Relaxed structures from a DFT study of P on O's site in HfO2 (P21/c)

They can include metastable forms and reference structures, such as a clean host or a free molecule. Learned potentials proposed many of the starting structures, and made any amorphous part.

A periodic cell (Hf48O95P, charge +6, net moment 1 μB), relaxed in HSE06:
144
Lattice="-4.2489 10.3633 -5.2169 4.2489 10.3633 5.2169 11.0918 -5.1816 -5.2374" pbc="T T T"
Hf 7.438 5.545 -8.677
O 6.678 3.892 -7.806
O 6.028 6.611 -7.82
O 6.641 9.065 -7.708
O 8.484 0.899 -7.059
O 8.518 6.153 -7.146
O 3.314 5.981 -6.98
O 8.5 11.258 -7.039
Hf 5 4.949 -6.668
Hf 5.074 10.173 -6.733
Hf 7.323 2.409 -6.326
Hf 2.238 7.532 -6.309
O 9.034 3.546 -6.158
Hf 7.254 7.63 -6.22
O -1.267 8.653 -6.098
O 9.027 -1.716 -6.036
O 3.884 3.416 -5.999
O 3.927 8.617 -6.043
O 8.987 8.658 -5.985
P -2.071 9.777 -5.432
O 0.666 11.615 -5.351
O 5.759 1.273 -5.346
O 10.84 1.265 -5.347
O 0.596 6.43 -5.325
O 5.717 6.423 -5.282
O 10.868 6.459 -5.328
O 5.761 11.627 -5.349
O 10.835 11.632 -5.342
O 10.887 -3.882 -5.213
O 1.064 9.068 -5.172
O 6.216 3.92 -5.144
O 6.197 9.1 -5.092
O 8.084 1.773 -4.478
O 2.895 6.896 -4.398
O 8.062 6.88 -4.432
O 2.943 12.091 -4.405
O 7.989 12.094 -4.394
Hf 4.656 2.782 -4.152
Hf 9.798 2.834 -4.162
Hf 9.692 -2.316 -4.13
Hf -0.344 7.782 -4.118
Hf 4.632 7.957 -4.113
Hf 9.759 8.01 -4.117
Hf 9.618 13.077 -4.084
Hf -0.377 13.196 -4.115
Hf 4.687 13.153 -4.139
O -1.582 9.839 -3.987
Hf 6.941 0.253 -3.788
Hf 11.965 0.225 -3.68
Hf 1.808 5.337 -3.682
Hf 6.879 5.379 -3.691
Hf 11.988 5.42 -3.712
Hf 6.831 10.538 -3.662
Hf 1.76 10.584 -3.714
Hf 11.986 10.577 -3.703
Hf 6.864 15.757 -3.709
O 8.632 -0.776 -3.456
O 3.491 4.281 -3.397
O 8.626 4.319 -3.436
O 3.428 9.47 -3.424
O 8.573 9.495 -3.397
O 3.506 14.669 -3.428
O 8.612 14.692 -3.392
O 5.337 1.323 -2.753
O 10.427 1.383 -2.722
O 0.227 6.472 -2.708
O 5.287 6.479 -2.701
O 10.445 6.535 -2.72
O 0.149 11.695 -2.743
O 5.277 11.672 -2.713
O 10.419 11.717 -2.719
O 5.302 16.88 -2.716
O 5.902 -1.361 -2.559
O 0.64 3.838 -2.489
O 5.798 3.822 -2.512
O 10.961 3.872 -2.514
O 0.498 9.011 -2.549
O 5.754 9.006 -2.512
O 10.91 9.059 -2.519
O 0.689 14.197 -2.519
O 5.805 14.176 -2.508
O 7.585 0.856 -1.827
O 2.484 5.982 -1.767
O 7.627 6.048 -1.812
O 12.768 6.086 -1.824
O 2.433 11.195 -1.809
O 7.597 11.229 -1.79
O 2.512 16.378 -1.816
Hf 4.57 -0.176 -1.646
Hf 4.177 10.139 -1.551
Hf 4.265 15.293 -1.553
Hf -0.936 4.992 -1.521
Hf 4.231 4.954 -1.532
Hf 9.357 4.983 -1.543
Hf 9.325 10.158 -1.522
Hf -0.941 15.265 -1.532
Hf -0.823 10.242 -1.446
Hf 1.209 17.692 -1.22
O 2.427 0.599 -1.139
Hf 6.514 2.414 -1.086
Hf 11.555 2.395 -1.118
Hf 1.324 7.535 -1.076
Hf 6.447 7.54 -1.106
Hf 11.533 7.586 -1.097
Hf 6.412 12.707 -1.072
Hf 1.359 12.769 -1.074
Hf 1.219 2.529 -1.033
O 3.034 3.312 -0.785
O 8.202 3.466 -0.807
O 13.472 3.458 -0.753
O 3.025 8.613 -0.818
O 8.135 8.672 -0.772
O 3.078 13.808 -0.806
O 4.881 6.425 -0.117
O 9.978 6.456 -0.114
O 4.851 11.591 -0.101
O 0.698 19.71 -0.071
O 0.241 3.934 0.118
O 5.344 3.919 0.097
O 10.518 3.934 0.089
O 0.257 9.139 0.096
O 5.336 9.095 0.065
O 10.476 9.121 0.08
O 0.236 14.3 0.101
O 5.368 14.277 0.113
O 2.052 6.895 0.806
O 7.17 6.931 0.818
O 12.277 6.926 0.817
O 2.092 12.099 0.818
O 2.057 17.366 0.787
O 7.161 12.04 0.898
Hf 3.774 7.938 1.041
Hf 8.906 7.976 1.056
Hf 3.796 13.171 1.078
Hf 5.976 10.472 1.414
Hf 6.05 5.369 1.478
O 2.561 4.205 1.819
O 2.649 9.52 1.791
O 2.628 14.715 1.78
O 7.746 9.548 1.914
O 4.406 6.42 2.459
O 4.625 11.655 2.566
O 4.953 8.935 2.674
Hf 3.325 10.195 3.593

A periodic cell (Hf48O95P, charge +7), relaxed in HSE06:
144
Lattice="-4.2489 10.3633 -5.2169 4.2489 10.3633 5.2169 11.0918 -5.1816 -5.2374" pbc="T T T"
Hf 7.386 5.449 -8.596
O 6.626 3.84 -7.757
O 5.999 6.58 -7.787
O 6.657 9.038 -7.724
O 8.517 6.168 -7.175
O 8.511 11.244 -7.052
O 8.463 0.883 -7.044
O 3.291 5.966 -6.972
Hf 5.084 10.158 -6.74
Hf 4.964 4.94 -6.634
Hf 7.307 2.388 -6.299
Hf 2.24 7.536 -6.314
O 9.009 3.56 -6.162
Hf 7.245 7.62 -6.209
O 9.077 -1.756 -6.05
O -1.295 8.699 -6.062
O 3.868 3.401 -5.976
O 3.933 8.606 -6.047
O 8.978 8.652 -5.973
P -2.136 9.836 -5.478
O 10.832 1.28 -5.356
O 5.754 11.615 -5.354
O 5.753 1.256 -5.33
O 0.594 6.432 -5.328
O 5.711 6.411 -5.262
O 10.862 6.453 -5.32
O 0.661 11.624 -5.345
O 10.833 11.62 -5.337
O 1.056 9.068 -5.177
O 11.153 -3.794 -5.079
O 6.202 3.907 -5.12
O 6.197 9.09 -5.096
O 8.085 1.765 -4.464
O 2.898 6.892 -4.4
O 8.065 6.859 -4.436
O 2.93 12.1 -4.396
O 7.975 12.073 -4.401
Hf 9.8 2.824 -4.159
Hf 9.729 -2.328 -4.128
Hf 4.651 2.765 -4.135
Hf -0.346 7.771 -4.136
Hf 4.633 7.948 -4.112
Hf 9.753 8.002 -4.113
O -1.674 10.099 -4.054
Hf 9.594 13.05 -4.079
Hf 4.693 13.146 -4.14
Hf -0.254 13.23 -4.092
Hf 6.949 0.235 -3.781
Hf 11.979 0.212 -3.687
Hf 1.812 5.34 -3.697
Hf 6.881 5.364 -3.682
Hf 11.972 5.414 -3.715
Hf 6.825 10.524 -3.658
Hf 1.765 10.576 -3.711
Hf 11.971 10.568 -3.701
Hf 6.873 15.75 -3.716
O 8.649 -0.793 -3.466
O 3.47 4.25 -3.366
O 8.628 4.311 -3.431
O 3.424 9.462 -3.428
O 8.566 9.479 -3.388
O 3.522 14.678 -3.432
O 8.618 14.685 -3.387
O 5.346 1.314 -2.744
O 10.439 1.364 -2.731
O 0.232 6.473 -2.717
O 5.277 6.464 -2.689
O 10.453 6.526 -2.714
O 0.158 11.716 -2.728
O 5.271 11.659 -2.714
O 10.407 11.698 -2.714
O 5.309 16.88 -2.721
O 5.901 -1.356 -2.556
O 0.446 9.023 -2.577
O 5.789 3.813 -2.499
O 0.622 3.856 -2.54
O 10.961 3.86 -2.52
O 5.751 8.993 -2.515
O 10.916 9.049 -2.52
O 0.729 14.216 -2.514
O 5.813 14.164 -2.515
O 7.597 0.839 -1.823
O 2.477 5.963 -1.767
O 7.629 6.042 -1.806
O 12.781 6.072 -1.828
O 2.424 11.174 -1.802
O 7.596 11.222 -1.789
O 2.53 16.401 -1.804
Hf 4.562 -0.177 -1.643
Hf 4.176 10.132 -1.551
Hf 4.279 15.29 -1.561
Hf -0.951 5.009 -1.529
Hf 4.237 4.962 -1.533
Hf 9.362 4.979 -1.54
Hf 9.326 10.149 -1.521
Hf -0.943 15.248 -1.529
Hf -0.829 10.24 -1.435
O 2.377 0.64 -1.198
Hf 1.202 17.691 -1.209
Hf 6.534 2.4 -1.096
Hf 11.55 2.379 -1.125
Hf 1.211 2.595 -1.125
Hf 1.32 7.527 -1.082
Hf 6.457 7.542 -1.107
Hf 11.551 7.579 -1.095
Hf 6.404 12.695 -1.073
Hf 1.361 12.759 -1.067
O 13.458 3.437 -0.754
O 8.212 3.453 -0.81
O 3.022 8.6 -0.824
O 8.142 8.67 -0.766
O 3.077 13.804 -0.82
O 3.017 3.269 -0.707
O 4.89 6.426 -0.114
O 9.997 6.453 -0.11
O 4.844 11.587 -0.101
O 0.652 19.709 -0.09
O 5.38 3.942 0.098
O 10.525 3.925 0.084
O 0.265 3.97 0.079
O 0.256 9.134 0.086
O 5.335 9.093 0.062
O 10.497 9.107 0.08
O 0.231 14.29 0.098
O 5.367 14.279 0.098
O 2.065 6.863 0.786
O 7.18 6.945 0.819
O 12.325 6.898 0.805
O 2.086 12.088 0.814
O 2.038 17.406 0.814
O 7.149 12.032 0.916
Hf 3.785 7.912 1.024
Hf 8.92 7.978 1.058
Hf 3.78 13.174 1.056
Hf 5.97 10.469 1.418
Hf 6.083 5.396 1.489
O 2.564 4.125 1.831
O 2.632 9.483 1.786
O 2.619 14.728 1.766
O 7.74 9.538 1.928
O 4.41 6.412 2.463
O 4.58 11.658 2.561
O 4.953 8.925 2.664
Hf 3.306 10.142 3.542

A periodic cell (Hf48O95P, charge +6, net moment 1 μB), relaxed in HSE06:
144
Lattice="-4.2489 10.3633 -5.2169 4.2489 10.3633 5.2169 11.0918 -5.1816 -5.2374" pbc="T T T"
Hf 7.653 5.288 -8.817
P 8.585 8.631 -8.149
O 6.07 6.478 -7.886
O 7.005 8.8 -7.872
O 6.625 3.825 -7.743
O 8.48 11.169 -7.104
O 8.423 0.824 -7.018
O 3.305 6.004 -7.001
O 8.342 5.881 -6.897
Hf 4.988 4.905 -6.75
O 9.055 8.464 -6.656
Hf 5.009 10.166 -6.715
Hf 7.289 2.372 -6.293
Hf 2.167 7.558 -6.314
Hf 7.122 7.324 -6.167
O 9.082 -1.785 -6.07
O 3.882 3.357 -6.064
O 9.032 3.427 -6.071
O 3.928 8.601 -6.029
O -1.178 8.663 -6.029
O 10.813 1.35 -5.391
O 10.796 6.462 -5.364
O 0.656 11.64 -5.363
O 11.059 -3.885 -5.272
O 5.757 1.193 -5.335
O 0.598 6.457 -5.33
O 5.734 11.581 -5.329
O 10.883 11.668 -5.324
O 5.641 6.337 -5.246
O 6.251 9.045 -5.204
O 6.186 3.879 -5.121
O 1.122 9.133 -5.134
O 8.044 1.727 -4.4
O 2.902 6.918 -4.396
O 8.043 6.925 -4.419
O 8.04 12.043 -4.409
O 2.907 12.115 -4.418
Hf -0.147 13.097 -4.255
Hf 9.745 -2.444 -4.223
Hf 9.721 2.863 -4.165
Hf 4.638 2.759 -4.145
Hf 9.825 7.901 -4.071
Hf -0.449 8.014 -4.141
Hf 4.602 7.965 -4.11
Hf 4.646 13.16 -4.12
Hf 9.727 13.164 -4.141
Hf 11.86 0.453 -3.849
Hf 6.863 10.496 -3.776
O -2.261 12.526 -3.765
Hf 6.904 0.183 -3.725
Hf 1.742 5.403 -3.707
Hf 12.012 5.357 -3.71
Hf 1.803 10.549 -3.689
Hf 11.995 10.601 -3.715
Hf 6.829 15.746 -3.694
Hf 6.836 5.343 -3.642
O 8.637 9.471 -3.522
O -1.609 9.648 -3.484
O 8.767 -0.868 -3.398
O 3.438 4.251 -3.383
O 8.584 4.348 -3.428
O 3.512 9.517 -3.421
O 3.459 14.693 -3.439
O 8.553 14.653 -3.422
O 5.359 1.326 -2.75
O 10.399 1.331 -2.734
O 0.184 6.523 -2.73
O 5.282 6.521 -2.687
O 10.442 6.495 -2.717
O 0.234 11.706 -2.736
O 5.367 11.693 -2.705
O 10.393 11.682 -2.733
O 5.273 16.899 -2.729
O 0.496 14.28 -2.618
O 5.819 -1.332 -2.537
O 10.899 3.837 -2.516
O 0.649 3.854 -2.533
O 5.776 3.853 -2.516
O 0.659 9.039 -2.525
O 5.823 9.045 -2.53
O 10.948 8.977 -2.533
O 5.737 14.229 -2.505
O 7.605 0.806 -1.786
O 2.483 6.045 -1.816
O 12.756 6.014 -1.809
O 7.617 6.056 -1.798
O 2.503 11.241 -1.795
O 7.682 11.226 -1.824
O 2.441 16.424 -1.809
O 2.526 0.963 -1.726
Hf 4.239 -0.209 -1.563
Hf -0.921 5.006 -1.556
Hf 4.201 4.998 -1.54
Hf 9.341 4.968 -1.519
Hf 9.475 10.091 -1.547
Hf -0.908 10.158 -1.515
Hf 4.231 10.176 -1.522
Hf 4.178 15.365 -1.533
Hf -0.794 15.553 -1.485
Hf 1.29 2.484 -1.169
Hf 6.511 2.396 -1.148
Hf 11.539 2.394 -1.083
Hf 11.585 7.509 -1.099
Hf 1.337 7.603 -1.144
Hf 6.448 7.578 -1.1
Hf 1.3 12.738 -1.099
Hf 6.329 12.81 -1.056
Hf 1.372 17.996 -1.065
O 8.213 3.416 -0.845
O 13.279 3.414 -0.836
O 3.06 8.652 -0.825
O 8.161 8.727 -0.836
O 2.977 13.855 -0.819
O 3.009 3.51 -0.603
O 4.879 6.449 -0.104
O 9.989 6.433 -0.116
O 4.825 11.639 -0.097
O 5.449 3.949 0.049
O 10.476 3.898 0.106
O 0.263 4.024 0.084
O 0.246 9.131 0.095
O 5.369 9.142 0.1
O 10.537 9.073 0.081
O 0.084 14.314 0.061
O 5.314 14.29 0.087
O 0.206 19.485 0.13
O 2.111 6.886 0.76
O 12.315 6.867 0.786
O 7.19 6.958 0.789
O 1.998 12.114 0.794
O 7.163 12.051 0.763
O 2.053 17.336 0.846
Hf 3.822 8.026 1.052
Hf 8.916 8.01 1.074
Hf 3.73 13.165 1.066
Hf 6.047 5.455 1.492
Hf 6.001 10.591 1.543
O 2.638 9.494 1.81
O 7.726 9.515 1.82
O 2.601 14.708 1.783
O 4.397 6.541 2.499
O 4.429 11.718 2.517
O 4.944 9.049 2.725
Hf 3.377 10.139 3.701

A periodic cell (Hf48O95P, charge +5), relaxed in HSE06:
144
Lattice="-4.2489 10.3633 -5.2169 4.2489 10.3633 5.2169 11.0918 -5.1816 -5.2374" pbc="T T T"
Hf 7.601 5.374 -8.637
O 6.625 3.844 -7.761
O 6.099 6.523 -7.835
O 6.653 9.03 -7.725
O 8.608 6.273 -7.213
O 8.493 0.947 -7.088
O 8.514 11.258 -7.058
O 3.332 6.001 -7
Hf 5.012 4.955 -6.682
Hf 5.082 10.145 -6.739
Hf 7.306 2.395 -6.293
Hf 2.222 7.52 -6.294
Hf 7.272 7.604 -6.252
O 9.05 -1.723 -6.023
O 3.872 3.433 -5.979
O 8.957 3.59 -5.963
O 3.92 8.618 -6.027
O 8.971 8.697 -5.968
O -1.296 8.939 -5.888
P -2.197 10.177 -5.479
O 10.858 6.443 -5.362
O 0.626 11.607 -5.362
O 10.838 11.665 -5.36
O 5.758 1.261 -5.344
O 10.841 1.266 -5.335
O 0.601 6.45 -5.325
O 5.728 6.424 -5.288
O 5.751 11.617 -5.349
O 11.048 -3.831 -5.186
O 1.084 9.07 -5.152
O 6.198 3.915 -5.118
O 6.209 9.091 -5.106
O 8.093 1.71 -4.467
O 8.084 6.836 -4.469
O 2.931 6.874 -4.404
O 2.924 12.094 -4.419
O 8.002 12.062 -4.416
Hf 9.748 -2.375 -4.121
Hf 4.643 2.783 -4.141
Hf 9.782 2.828 -4.139
Hf 4.649 7.954 -4.125
Hf 9.763 7.994 -4.139
Hf 9.616 13.073 -4.094
Hf -0.283 13.216 -4.097
Hf 4.676 13.155 -4.131
Hf -0.427 7.91 -4.049
Hf 6.944 0.217 -3.773
Hf 11.977 0.214 -3.689
Hf 1.77 5.379 -3.707
Hf 6.885 5.374 -3.689
Hf 11.963 5.408 -3.74
Hf 6.837 10.53 -3.672
Hf 1.785 10.559 -3.712
Hf 11.981 10.586 -3.73
Hf 6.871 15.751 -3.71
O 8.629 -0.845 -3.439
O 3.434 4.242 -3.36
O 8.585 4.272 -3.369
O 3.468 9.474 -3.426
O 8.564 9.463 -3.389
O 3.495 14.664 -3.414
O 8.581 14.651 -3.382
O -1.734 9.319 -3.278
O 5.332 1.302 -2.755
O 0.177 11.683 -2.774
O 10.436 1.346 -2.717
O 0.203 6.503 -2.701
O 5.279 6.459 -2.698
O 10.439 6.515 -2.734
O 5.288 11.669 -2.721
O 10.41 11.691 -2.735
O 5.317 16.874 -2.728
O 5.896 -1.369 -2.542
O 5.771 3.814 -2.501
O 0.608 3.886 -2.534
O 10.943 3.859 -2.51
O 0.669 9.018 -2.504
O 5.772 8.996 -2.516
O 10.912 9.04 -2.522
O 0.713 14.209 -2.518
O 5.795 14.181 -2.502
O 2.578 16.496 -1.873
O 7.602 0.85 -1.828
O 2.477 5.974 -1.777
O 7.637 6.066 -1.83
O 12.764 6.086 -1.847
O 2.477 11.214 -1.822
O 7.61 11.238 -1.807
Hf 4.535 -0.208 -1.64
O 2.306 0.668 -1.571
Hf -0.96 5.019 -1.519
Hf 4.217 4.953 -1.539
Hf 9.353 4.975 -1.533
Hf -0.855 10.133 -1.515
Hf 4.2 10.135 -1.545
Hf 9.33 10.145 -1.534
Hf -0.927 15.279 -1.531
Hf 4.26 15.319 -1.54
Hf 1.177 2.585 -1.158
Hf 1.253 17.771 -1.18
Hf 6.515 2.392 -1.102
Hf 11.547 2.378 -1.119
Hf 1.339 7.53 -1.067
Hf 6.453 7.542 -1.109
Hf 11.554 7.577 -1.106
Hf 1.34 12.732 -1.087
Hf 6.416 12.71 -1.078
O 8.179 3.471 -0.79
O 13.414 3.464 -0.756
O 3.047 8.61 -0.808
O 8.142 8.673 -0.774
O 3.031 13.85 -0.808
O 2.986 3.264 -0.703
O 4.887 6.423 -0.116
O 10.004 6.45 -0.121
O 4.857 11.596 -0.113
O 0.644 19.705 -0.137
O 0.263 3.945 0.097
O 5.355 3.929 0.096
O 10.502 3.918 0.095
O 0.251 9.103 0.099
O 5.359 9.095 0.074
O 10.489 9.105 0.082
O 0.227 14.307 0.089
O 5.353 14.282 0.106
O 2.095 17.252 0.689
O 2.087 6.854 0.801
O 7.204 6.904 0.771
O 12.328 6.878 0.79
O 2.076 12.074 0.783
O 7.167 12.025 0.885
Hf 3.792 7.937 1.046
Hf 8.92 7.968 1.049
Hf 3.754 13.184 1.047
Hf 5.975 10.494 1.445
Hf 6.07 5.408 1.491
O 2.565 4.141 1.834
O 2.613 9.483 1.796
O 2.585 14.684 1.81
O 7.738 9.47 1.915
O 4.439 6.439 2.48
O 4.486 11.703 2.5
O 4.93 8.954 2.646
Hf 3.307 10.17 3.573

A periodic cell (Hf48O95P, charge +4, net moment 1 μB), relaxed in HSE06:
144
Lattice="-4.2489 10.3633 -5.2169 4.2489 10.3633 5.2169 11.0918 -5.1816 -5.2374" pbc="T T T"
Hf 7.653 5.297 -8.835
O 6.088 6.481 -7.921
O 6.626 3.837 -7.741
O 6.646 8.955 -7.749
O 8.512 11.146 -7.12
O 8.437 0.837 -7.022
O 3.329 6.026 -7.019
O 8.346 5.913 -6.928
O 9.027 8.47 -6.78
Hf 5.009 4.919 -6.739
Hf 5.064 10.117 -6.735
Hf 7.281 2.372 -6.303
Hf 7.114 7.43 -6.272
Hf 2.176 7.552 -6.31
O 9.055 -1.761 -6.054
O 9.03 3.432 -6.079
O 3.875 3.436 -6.005
O 3.921 8.61 -6.026
O -1.176 8.658 -6.017
O 5.729 1.233 -5.35
O 10.793 1.318 -5.375
O 10.801 6.461 -5.351
O 0.668 11.615 -5.374
O 11.006 -3.906 -5.301
O 5.666 6.379 -5.289
O 0.605 6.453 -5.324
O 5.737 11.581 -5.335
O 10.895 11.655 -5.326
O 6.205 3.907 -5.125
O 1.121 9.117 -5.117
O 6.231 9.054 -5.131
O 8.046 6.968 -4.473
O 8.061 12.035 -4.481
O 8.023 1.753 -4.41
O 2.922 6.894 -4.409
O 2.889 12.123 -4.411
Hf 9.735 -2.396 -4.166
Hf 9.719 2.864 -4.167
Hf -0.06 13.124 -4.24
Hf 4.644 2.784 -4.136
Hf -0.447 8.002 -4.126
Hf 4.626 7.972 -4.111
Hf 4.655 13.15 -4.127
Hf 9.723 13.163 -4.147
Hf 9.81 7.905 -4.046
O -2.326 12.46 -3.909
Hf 11.797 0.378 -3.788
Hf 6.88 0.197 -3.731
Hf 1.753 5.395 -3.704
Hf 6.861 5.384 -3.688
Hf 12.009 5.366 -3.702
Hf 1.801 10.536 -3.683
Hf 6.872 10.548 -3.713
Hf 11.983 10.588 -3.69
Hf 6.84 15.745 -3.694
O 8.625 9.482 -3.525
O -1.61 9.633 -3.48
O 8.634 -0.851 -3.448
O 3.44 4.253 -3.352
O 8.602 4.373 -3.449
O 3.488 9.492 -3.405
O 8.555 14.641 -3.412
O 3.495 14.694 -3.434
P -2.247 13.812 -3.102
O 5.333 1.33 -2.742
O 10.38 1.368 -2.725
O 0.191 6.511 -2.721
O 5.295 6.508 -2.705
O 10.438 6.507 -2.706
O 0.23 11.712 -2.729
O 5.294 11.682 -2.726
O 10.41 11.699 -2.745
O 5.287 16.884 -2.723
O 0.623 14.282 -2.569
O 5.802 -1.335 -2.521
O 0.66 3.843 -2.506
O 5.798 3.854 -2.528
O 10.901 3.854 -2.516
O 0.651 9.03 -2.508
O 5.79 9.023 -2.506
O 10.912 9.008 -2.517
O 5.77 14.197 -2.501
O 7.618 11.226 -1.851
O 7.624 0.818 -1.811
O 2.497 6.05 -1.81
O 12.748 6.035 -1.81
O 7.623 6.058 -1.821
O 2.495 11.223 -1.785
O 2.479 16.428 -1.797
O 2.514 0.938 -1.708
Hf 4.241 -0.214 -1.554
Hf 9.334 10.154 -1.559
Hf -0.926 4.984 -1.547
Hf 4.222 4.995 -1.539
Hf 9.344 4.968 -1.52
Hf -0.923 10.164 -1.515
Hf 4.231 10.156 -1.51
Hf 4.221 15.336 -1.519
Hf -0.761 15.541 -1.482
Hf 6.531 2.371 -1.17
Hf 11.545 2.381 -1.091
Hf 1.3 2.461 -1.133
Hf 11.568 7.546 -1.082
Hf 1.323 7.571 -1.112
Hf 6.454 7.574 -1.096
Hf 1.318 12.728 -1.085
Hf 6.421 12.716 -1.091
Hf 1.384 17.988 -1.06
O 8.219 3.418 -0.853
O 13.282 3.426 -0.845
O 3.039 8.639 -0.801
O 8.178 8.648 -0.833
O 2.991 13.849 -0.81
O 3.044 3.506 -0.593
O 4.88 6.446 -0.097
O 9.989 6.423 -0.11
O 4.85 11.626 -0.102
O 5.497 3.968 0.046
O 10.487 3.892 0.101
O 0.232 3.989 0.094
O 0.238 9.125 0.104
O 5.354 9.125 0.116
O 10.493 9.095 0.088
O 0.059 14.299 0.067
O 5.325 14.289 0.102
O 0.211 19.47 0.131
O 2.082 6.836 0.785
O 12.303 6.878 0.796
O 7.196 6.951 0.797
O 2.02 12.108 0.798
O 7.172 12.063 0.802
O 2.057 17.321 0.851
Hf 3.794 8.002 1.06
Hf 8.923 8.007 1.073
Hf 3.767 13.166 1.065
Hf 6.082 5.455 1.51
Hf 6.003 10.586 1.541
O 2.63 9.493 1.808
O 7.722 9.51 1.819
O 2.598 14.688 1.792
O 4.418 6.524 2.504
O 4.44 11.715 2.513
O 4.934 9.037 2.732
Hf 3.37 10.15 3.704

A periodic cell (Hf48O95P, charge +5), relaxed in HSE06:
144
Lattice="-4.2489 10.3633 -5.2169 4.2489 10.3633 5.2169 11.0918 -5.1816 -5.2374" pbc="T T T"
Hf 7.813 5.475 -8.798
O 6.682 3.842 -7.897
O 6.168 6.543 -7.928
O 6.651 9.057 -7.713
O 8.561 11.312 -7.062
O 3.344 6.055 -7.013
O 8.512 6.101 -7.023
O 8.446 0.776 -6.947
Hf 5.074 5.001 -6.753
Hf 5.078 10.164 -6.742
Hf 7.319 2.374 -6.328
Hf 2.189 7.583 -6.301
Hf 7.254 7.589 -6.292
O 3.934 3.459 -6.064
O 9.031 3.452 -6.076
O -1.002 8.58 -6.095
O 3.91 8.641 -6.056
O 9.061 -1.814 -6.046
O 8.989 8.675 -6.029
O 9.349 13.799 -5.896
O 5.751 11.653 -5.359
O 10.972 -4.271 -5.327
O 10.847 1.214 -5.327
O 5.74 1.258 -5.339
O 0.598 6.443 -5.302
O 5.711 6.446 -5.339
O 10.824 6.411 -5.347
O 11.029 11.492 -5.271
O 0.644 11.651 -5.335
O 6.249 3.945 -5.186
O 6.199 9.113 -5.116
O 1.16 9.153 -5.098
O 8.039 1.762 -4.43
O 2.891 6.941 -4.413
O 8.017 6.905 -4.433
O 8.017 12.048 -4.432
O -2.178 12.121 -4.407
O 2.933 12.14 -4.418
Hf 4.687 2.827 -4.179
Hf 9.761 2.806 -4.151
Hf -0.471 13.14 -4.157
Hf 9.724 -2.365 -4.11
Hf -0.339 8.032 -4.109
Hf 4.622 7.978 -4.148
Hf 9.714 7.955 -4.14
Hf 4.645 13.198 -4.133
Hf 9.59 13.12 -4.013
Hf 11.919 5.391 -3.75
Hf 6.892 0.245 -3.725
Hf 11.968 0.197 -3.713
Hf 1.758 5.391 -3.693
Hf 6.867 5.394 -3.704
Hf 6.826 10.541 -3.695
Hf 1.799 10.621 -3.691
Hf 6.835 15.762 -3.67
O 3.489 4.327 -3.469
O -1.64 9.48 -3.476
Hf 11.918 10.36 -3.502
O 8.606 -0.856 -3.443
O 8.605 4.326 -3.419
O 3.511 9.543 -3.438
O 8.573 9.481 -3.392
O 8.516 14.641 -3.374
O 3.441 14.747 -3.345
O 5.308 6.523 -2.753
O 5.306 1.337 -2.748
O 10.451 1.348 -2.716
O 0.167 6.531 -2.708
O 10.393 6.51 -2.723
O 0.19 11.707 -2.719
O 5.305 11.713 -2.74
O 10.396 11.657 -2.705
O 5.257 16.901 -2.682
O 5.771 -1.302 -2.549
O 5.803 3.846 -2.546
O 10.92 3.844 -2.501
O 0.682 3.859 -2.494
O 0.684 9.04 -2.518
O 5.786 9.021 -2.503
O 10.852 8.978 -2.461
O 0.677 14.228 -2.52
O 5.752 14.233 -2.494
O 2.52 0.881 -1.849
O 7.619 0.883 -1.83
O 2.494 6.042 -1.831
O 12.677 6.024 -1.845
O 7.601 6.068 -1.762
O 2.499 11.238 -1.795
O 7.594 11.231 -1.818
Hf 4.202 4.961 -1.588
Hf -0.935 15.266 -1.56
Hf 4.296 -0.115 -1.523
Hf -0.867 4.934 -1.482
Hf 9.327 4.976 -1.541
Hf -0.864 10.138 -1.521
Hf 9.271 10.148 -1.5
Hf 4.21 10.163 -1.544
Hf 4.247 15.303 -1.457
O 2.286 16.394 -1.349
Hf 1.342 2.358 -1.082
Hf 6.472 2.395 -1.122
Hf 11.548 2.377 -1.117
Hf 1.306 7.531 -1.107
Hf 11.556 7.529 -1.073
Hf 6.398 7.582 -1.125
Hf 1.316 12.728 -1.065
Hf 6.454 12.762 -1.118
O 3.041 8.62 -0.865
O 3.034 3.449 -0.83
O 8.153 3.5 -0.782
O 3.023 13.835 -0.794
O 8.127 8.633 -0.723
P 1.326 17.344 -0.409
O 4.928 6.408 -0.185
O 9.958 6.448 -0.084
O 4.866 11.659 -0.134
O 5.329 3.895 0.045
O 0.228 3.849 0.136
O 10.503 3.933 0.101
O 0.23 9.085 0.089
O 5.352 9.118 0.105
O 10.495 9.113 0.093
O 0.212 14.225 0.143
O 5.348 14.294 0.092
O 2.071 6.848 0.749
O 12.287 6.874 0.804
O 2.056 12.069 0.809
O 7.222 12.103 0.757
Hf 3.7 7.984 0.999
O 2.026 17.259 0.979
O 7.112 6.962 1.111
Hf 9.024 7.987 1.051
Hf 3.76 13.188 1.075
Hf 5.916 5.238 1.416
Hf 5.958 10.732 1.441
O 2.624 4.312 1.81
O 2.522 9.44 1.773
O 2.606 14.662 1.843
O 7.6 9.396 1.865
O 4.61 6.605 2.35
O 4.418 11.756 2.483
O 4.878 9.222 2.608
Hf 6.379 7.978 2.781
Hf 3.272 10.208 3.568
